Relaxed structures from a DFT study of amorphous Al2Ti; melt-quenched

They can include metastable forms, forms that only their symmetry keeps from distorting, and reference structures, such as a clean host or a free molecule. Many lattices were held, and may come from another functional. Learned potentials proposed many of the starting structures, and made any amorphous part.

A cell of the glass (94 Al and 47 Ti atoms), relaxed in PBEsol with its volume free:
141
Lattice="13.2012 0 0 0 13.2012 0 0 0 13.2012" pbc="T T T"
Al 12.785 1.656 0.05
Al 5.929 3.788 0.202
Al 4.243 12.994 0.215
Al 1.898 7.091 0.417
Al 12.521 7.675 0.398
Al 3.776 2.36 0.806
Al 13.177 5 0.808
Al 1.284 12.991 1.244
Al 12.025 11.946 1.312
Al 10.287 0.963 1.384
Ti 8.342 3.184 1.434
Ti 0.945 9.794 1.435
Ti 10.605 6.025 1.535
Al 5.995 6.064 1.65
Al 8.326 7.773 1.609
Al 6.176 1.061 1.661
Ti 2.867 4.873 1.665
Ti 10.473 9.7 1.743
Al 6.141 9.921 1.655
Al 3.484 11.014 1.679
Al 8.373 11.933 1.688
Ti 4 8.095 1.788
Al 11.442 3.42 2.184
Ti 1.411 2.539 2.254
Ti 3.603 0.409 2.708
Al 8.316 5.394 2.869
Al 1.761 7.086 2.979
Al 12.267 8.144 2.977
Al 6.156 3.653 3.057
Al 8.246 0.947 3.247
Al 12.722 0.477 3.385
Al 8.285 9.838 3.403
Ti 12.807 5.538 3.504
Al 12.58 10.855 3.587
Al 1.91 11.568 3.575
Ti 6.271 7.961 3.657
Ti 10.16 12.222 3.66
Al 4.592 10.15 3.793
Ti 6.585 12.006 3.795
Al 4.649 5.745 3.91
Al 3.697 2.783 3.961
Ti 9.68 7.368 3.973
Al 2.061 4.708 4.134
Al 10.498 1.835 4.226
Al 12.921 3.021 4.377
Ti 10.451 4.681 4.465
Ti 1.123 9.09 4.547
Ti 5.934 1.399 4.565
Al 10.551 9.709 4.666
Al 1.749 1.104 4.781
Al 3.617 8.004 4.794
Ti 8.139 3.157 4.981
Al 4.049 12.581 5.133
Al 7.814 5.809 5.424
Al 11.913 7.151 5.456
Al 7.819 8.536 5.716
Ti 8.813 0.545 5.85
Al 8.355 11.097 5.841
Al 1.245 6.702 5.897
Al 2.982 10.375 5.939
Ti 0.825 11.976 5.902
Ti 5.545 3.902 5.972
Ti 12.483 1.098 6.218
Al 12.531 4.688 6.344
Ti 5.64 7.139 6.335
Ti 5.592 9.893 6.29
Al 10.982 12.041 6.293
Ti 1.758 3.432 6.413
Al 3.506 5.553 6.501
Al 12.534 9.825 6.477
Al 6.26 12.589 6.503
Al 10.328 2.896 6.711
Al 4.232 1.494 6.859
Al 10.037 8.183 6.891
Al 6.967 1.912 7.156
Ti 10.296 5.495 7.544
Al 3.333 8.149 7.486
Al 7.962 4.187 7.584
Al 1.572 0.969 7.698
Ti 3.617 12.172 7.938
Al 7.941 6.9 7.963
Al 1.451 10.163 7.971
Al 12.482 7.654 8.061
Al 8.531 12.354 8.168
Al 10.69 0.827 8.33
Al 3.716 3.588 8.304
Al 1.299 5.343 8.302
Al 5.662 5.489 8.347
Ti 12.825 12.263 8.31
Ti 12.701 2.931 8.4
Ti 8.024 9.519 8.401
Al 10.74 10.191 8.415
Al 5.861 10.988 8.748
Al 5.61 8.213 8.874
Ti 6.061 0.358 9.113
Al 12.13 5.511 9.531
Ti 10.05 7.511 9.532
Ti 6.097 3.157 9.578
Al 10.295 3.354 9.602
Ti 1.586 7.809 9.569
Al 3.742 1.262 9.817
Al 8.308 1.46 9.839
Al 3.456 5.709 9.845
Al 3.331 9.996 9.857
Al 8.557 5.235 10.011
Al 1.866 12.398 9.992
Al 1.705 3.143 10.084
Al 13.184 10.269 10.103
Al 0.074 1.09 10.272
Al 10.938 12.022 10.304
Ti 7.935 12.104 10.693
Al 7.797 7.712 10.844
Al 9.457 9.854 10.767
Al 12.349 7.834 10.901
Ti 4.626 12.132 10.901
Al 6.342 9.871 11.011
Al 6.062 5.564 11.138
Ti 10.758 1.223 11.238
Al 12.492 3.535 11.284
Al 3.807 7.83 11.265
Ti 3.986 3.488 11.443
Ti 1.264 5.759 11.35
Al 7.945 3.302 11.729
Ti 5.821 1.382 11.763
Al 11.011 5.709 11.987
Ti 1.34 9.023 12.005
Ti 13.097 12.322 12.011
Ti 2.231 0.985 12.141
Al 2.295 11.471 12.425
Al 11.955 9.991 12.58
Al 8.417 0.892 12.736
Ti 9.963 8.022 12.671
Al 4.339 9.91 12.71
Al 1.666 3.481 12.813
Ti 9.987 11.799 12.768
Ti 10.381 3.25 12.937
Ti 8.296 5.683 12.949
Al 4.152 5.867 12.863
Al 6.592 12.079 12.918
Ti 6.172 7.875 12.964
Al 8.127 9.876 13.078

A cell of the glass (94 Al and 47 Ti atoms), relaxed in PBEsol with its volume free:
141
Lattice="13.2152 0 0 0 13.2152 0 0 0 13.2152" pbc="T T T"
Al 11.234 7.323 0.036
Ti 3.93 7.529 0.111
Al 3.058 12.52 0.229
Al 5.72 11.988 0.255
Al 7.237 4.294 0.447
Al 2.371 4.921 0.469
Al 12.238 13.131 0.536
Al 6.123 9.178 0.717
Ti 0.93 11.057 0.792
Ti 0.343 2.931 0.86
Ti 11.002 10.37 0.934
Ti 3.197 2.209 0.963
Ti 6.143 1.689 1.163
Al 10.841 2.015 1.243
Ti 8.905 6.141 1.215
Al 4.821 4.261 1.42
Al 1.275 0.539 1.64
Al 12.949 8.764 1.682
Ti 8.341 10.812 1.684
Ti 6.121 6.565 1.806
Ti 11.423 4.879 2.025
Al 2.264 8.822 1.999
Al 8.445 0.623 2.097
Ti 4.117 10.739 2.068
Ti 0.58 6.196 2.343
Ti 4.094 0.264 2.541
Al 8.948 3.39 2.456
Al 3.371 6.476 2.566
Al 10.545 12.387 2.554
Al 10.922 7.559 2.692
Al 7.995 8.248 2.79
Al 6.37 12.309 2.763
Al 2.525 4.025 2.874
Ti 4.895 8.572 3.234
Al 12.439 1.26 3.31
Al 12.702 10.8 3.335
Al 1.977 11.922 3.276
Al 6.732 4.426 3.385
Al 4.638 2.638 3.457
Al 0.195 3.718 3.626
Ti 9.94 9.824 3.9
Ti 1.96 1.528 3.964
Ti 9.223 5.922 4.035
Ti 6.984 1.368 4.18
Al 8.5 12.119 4.329
Ti 9.842 1.177 4.408
Al 10.95 3.564 4.383
Al 0.283 8.324 4.419
Ti 12.201 5.875 4.537
Al 2.745 9.662 4.494
Al 6.883 10.018 4.54
Ti 4.475 11.727 4.533
Al 6.412 6.907 4.65
Ti 4.314 5.186 4.667
Al 1.67 6.018 4.935
Al 11.071 12.095 5.148
Al 8.478 3.423 5.235
Al 0.423 12.802 5.245
Al 4.519 0.992 5.503
Al 3.852 7.519 5.686
Al 8.586 7.959 5.706
Al 11.123 8.015 5.663
Ti 12.992 2.224 5.808
Al 2.346 3.443 5.828
Al 5.865 3.422 5.807
Al 6.528 12.289 6.26
Ti 4.658 9.974 6.435
Ti 12.693 10.254 6.356
Al 2.488 11.526 6.387
Ti 10.348 5.327 6.462
Al 9.833 10.26 6.545
Ti 7.626 5.503 6.632
Al 10.284 2.38 6.741
Al 0.072 4.659 6.717
Al 2.006 0.981 6.927
Al 9.243 12.95 6.989
Ti 7.321 1.679 7.138
Ti 13.133 7.257 7.15
Al 1.924 9.034 7.095
Al 12.049 0.261 7.192
Al 5.137 5.685 7.247
Al 6.67 8.165 7.408
Ti 2.56 5.619 7.529
Al 4.122 2.557 7.677
Ti 4.422 12.721 7.891
Al 4.248 8.095 8.262
Al 0.815 11.892 8.326
Al 8.856 6.914 8.443
Al 12.058 3.104 8.549
Al 11.097 8.749 8.522
Ti 9.251 4.121 8.602
Al 6.533 3.774 8.724
Al 5.935 10.478 8.666
Ti 11.245 11.543 8.74
Ti 1.652 2.968 8.815
Al 11.237 6.082 8.802
Al 8.679 10.603 8.884
Al 10.311 1.156 9.05
Al 7.098 12.809 8.959
Al 0.389 5.254 9.21
Al 1.665 7.526 9.189
Ti 3.162 10.44 9.239
Ti 0.127 9.72 9.506
Ti 6.488 6.311 9.645
Al 5.313 1.385 9.694
Al 4.076 4.428 9.651
Al 2.666 0.363 9.81
Al 13.061 0.754 9.758
Al 8.033 2.016 9.994
Al 7.886 8.61 10.36
Al 3.961 7.022 10.51
Al 9.411 12.522 10.611
Al 11.016 4.375 10.703
Ti 4.841 11.985 10.696
Ti 12.62 7.249 10.768
Al 5.381 9.165 11.001
Al 8.135 4.56 11.129
Ti 9.626 6.736 11.127
Ti 10.314 9.799 11.057
Al 0.207 3.177 11.183
Ti 1.907 5.575 11.21
Al 1.617 11.482 11.237
Al 1.96 8.738 11.347
Al 2.887 2.995 11.54
Al 12.034 11.951 11.475
Ti 11.138 1.575 11.653
Ti 6.019 2.974 11.704
Al 6.995 0.276 11.757
Al 7.696 10.829 12.012
Ti 1.195 0.816 12.164
Al 4.421 0.982 12.202
Al 4.768 5.234 12.176
Al 12.744 9.479 12.252
Al 6.95 6.839 12.4
Al 3.667 10.18 12.664
Al 12.786 5.188 12.817
Al 8.542 2.064 12.855
Ti 10.087 4.323 13.123
Al 1.013 7.285 13.145
Al 8.878 8.66 13.19
Ti 9.563 12.671 13.189

A cell of the glass (94 Al and 47 Ti atoms), relaxed in PBEsol with its volume free:
141
Lattice="13.1907 0 0 0 13.1907 0 0 0 13.1907" pbc="T T T"
Al 8.524 5.259 0.144
Al 3.107 0.974 0.26
Al 3.961 3.436 0.424
Ti 4.297 6.194 0.553
Al 2.928 11.437 0.739
Al 7.757 2.16 0.794
Ti 6.778 7.418 1.028
Al 11.665 12.423 1.032
Al 0.571 0.65 1.057
Al 7.323 10.117 1.055
Al 11.004 7.019 1.172
Al 12.022 9.731 1.204
Al 1.796 4.903 1.33
Al 1.567 9.275 1.254
Ti 4.329 8.816 1.483
Al 6.386 4.766 1.787
Al 9.115 12.347 1.927
Ti 10.303 1.744 2.082
Al 5.104 1.722 2.178
Al 6.039 12.325 2.18
Al 12.889 3.174 2.3
Al 10.739 4.633 2.321
Ti 9.408 9.075 2.423
Ti 0.702 11.53 2.413
Ti 8.646 6.295 2.601
Al 13.16 6.469 2.586
Ti 2.194 2.288 2.673
Al 3.087 13.075 2.667
Al 2.677 7.099 2.809
Al 4.082 4.301 2.974
Al 8.361 3.603 3.13
Ti 7.651 0.978 3.24
Al 4.123 10.847 3.239
Al 5.463 6.8 3.251
Al 6.429 9.258 3.31
Al 12.481 0.531 3.431
Ti 11.132 11.232 3.395
Al 12.755 9.092 3.605
Al 2.017 9.517 3.889
Ti 1.652 4.765 3.965
Ti 10.902 7.205 4.004
Ti 8.046 11.325 4.098
Al 10.992 2.699 4.482
Al 6.035 2.781 4.46
Ti 4.862 0.3 4.555
Ti 8.03 7.492 4.562
Al 9.857 0.158 4.673
Al 1.87 0.488 4.902
Al 0.49 2.733 4.998
Al 12.393 5.026 4.95
Ti 4.216 8.673 4.979
Al 0.29 11.469 4.963
Al 3.702 5.919 5.133
Ti 0.962 7.217 5.143
Al 9.828 9.53 5.07
Al 9.596 5.104 5.181
Al 5.713 11.074 5.295
Ti 3.422 3.074 5.477
Ti 8.564 2.572 5.603
Al 3.152 11.42 5.703
Al 7.308 0.316 5.767
Ti 7.027 4.771 5.989
Al 12.436 0.68 6.204
Ti 7.309 9.284 6.241
Al 12.201 8.931 6.257
Ti 11.315 11.486 6.391
Al 5.82 7.109 6.474
Ti 1.551 4.762 6.66
Al 1.55 9.563 6.698
Al 11.285 6.541 6.758
Al 8.637 11.603 6.778
Al 3.473 0.699 6.969
Al 8.509 6.97 7.027
Ti 5.83 2.231 7.142
Ti 11.4 3.318 7.133
Al 3.051 7.342 7.202
Al 10.064 0.936 7.274
Ti 1.085 12.212 7.399
Al 0.877 2.203 7.514
Al 4.616 4.916 7.474
Al 4.907 9.558 7.529
Al 5.75 12.489 7.522
Ti 9.848 9.34 7.747
Al 8.48 3.155 8.164
Al 0.609 7.58 8.295
Al 3.213 3.044 8.426
Al 12.787 5.104 8.478
Al 3.514 11.709 8.636
Ti 7.735 0.588 8.699
Ti 9.809 5.459 8.746
Al 7.029 5.444 8.775
Ti 12.455 10.224 8.786
Al 7.41 10.51 8.816
Al 10.359 12.027 8.754
Ti 12.523 0.516 8.986
Ti 2.351 5.565 9.178
Ti 2.693 9.21 9.19
Al 2.12 0.755 9.316
Al 4.926 7.28 9.327
Al 11.278 7.717 9.34
Al 4.834 0.857 9.482
Al 8.27 7.923 9.526
Al 6.028 3.074 9.837
Ti 10.118 1.465 10.031
Ti 0.799 3.154 10.134
Al 1.211 11.478 10.102
Al 5.024 9.979 10.215
Al 11.357 3.938 10.394
Al 10.044 9.868 10.447
Al 6.249 12.285 10.652
Ti 8.51 4.035 10.758
Ti 13.009 6.268 10.82
Al 8.851 12.201 10.806
Al 4.519 5.21 10.862
Al 0.63 8.949 10.927
Ti 3.397 2.527 11.114
Al 2.716 7.305 11.169
Al 11.632 12.161 11.154
Al 7.81 1.481 11.323
Ti 3.499 12.47 11.337
Al 10.214 6.131 11.402
Ti 7.099 6.403 11.363
Ti 7.444 9.842 11.529
Al 1.119 0.549 11.593
Al 12.119 1.837 11.869
Al 1.973 4.967 11.856
Ti 2.944 9.741 12.03
Al 5.235 8.169 12.133
Al 11.599 8.399 12.131
Al 6.254 3.912 12.377
Ti 5.51 1.104 12.517
Al 9.924 0.502 12.773
Al 10.055 3.147 12.815
Al 5.244 11.017 12.832
Ti 0.509 11.222 12.75
Al 8.966 8.062 12.864
Al 1.196 2.815 12.993
Ti 9.842 10.758 12.985
Al 7.488 12.45 13.028
Ti 12.44 4.828 13.099
Ti 0.734 7.177 13.159
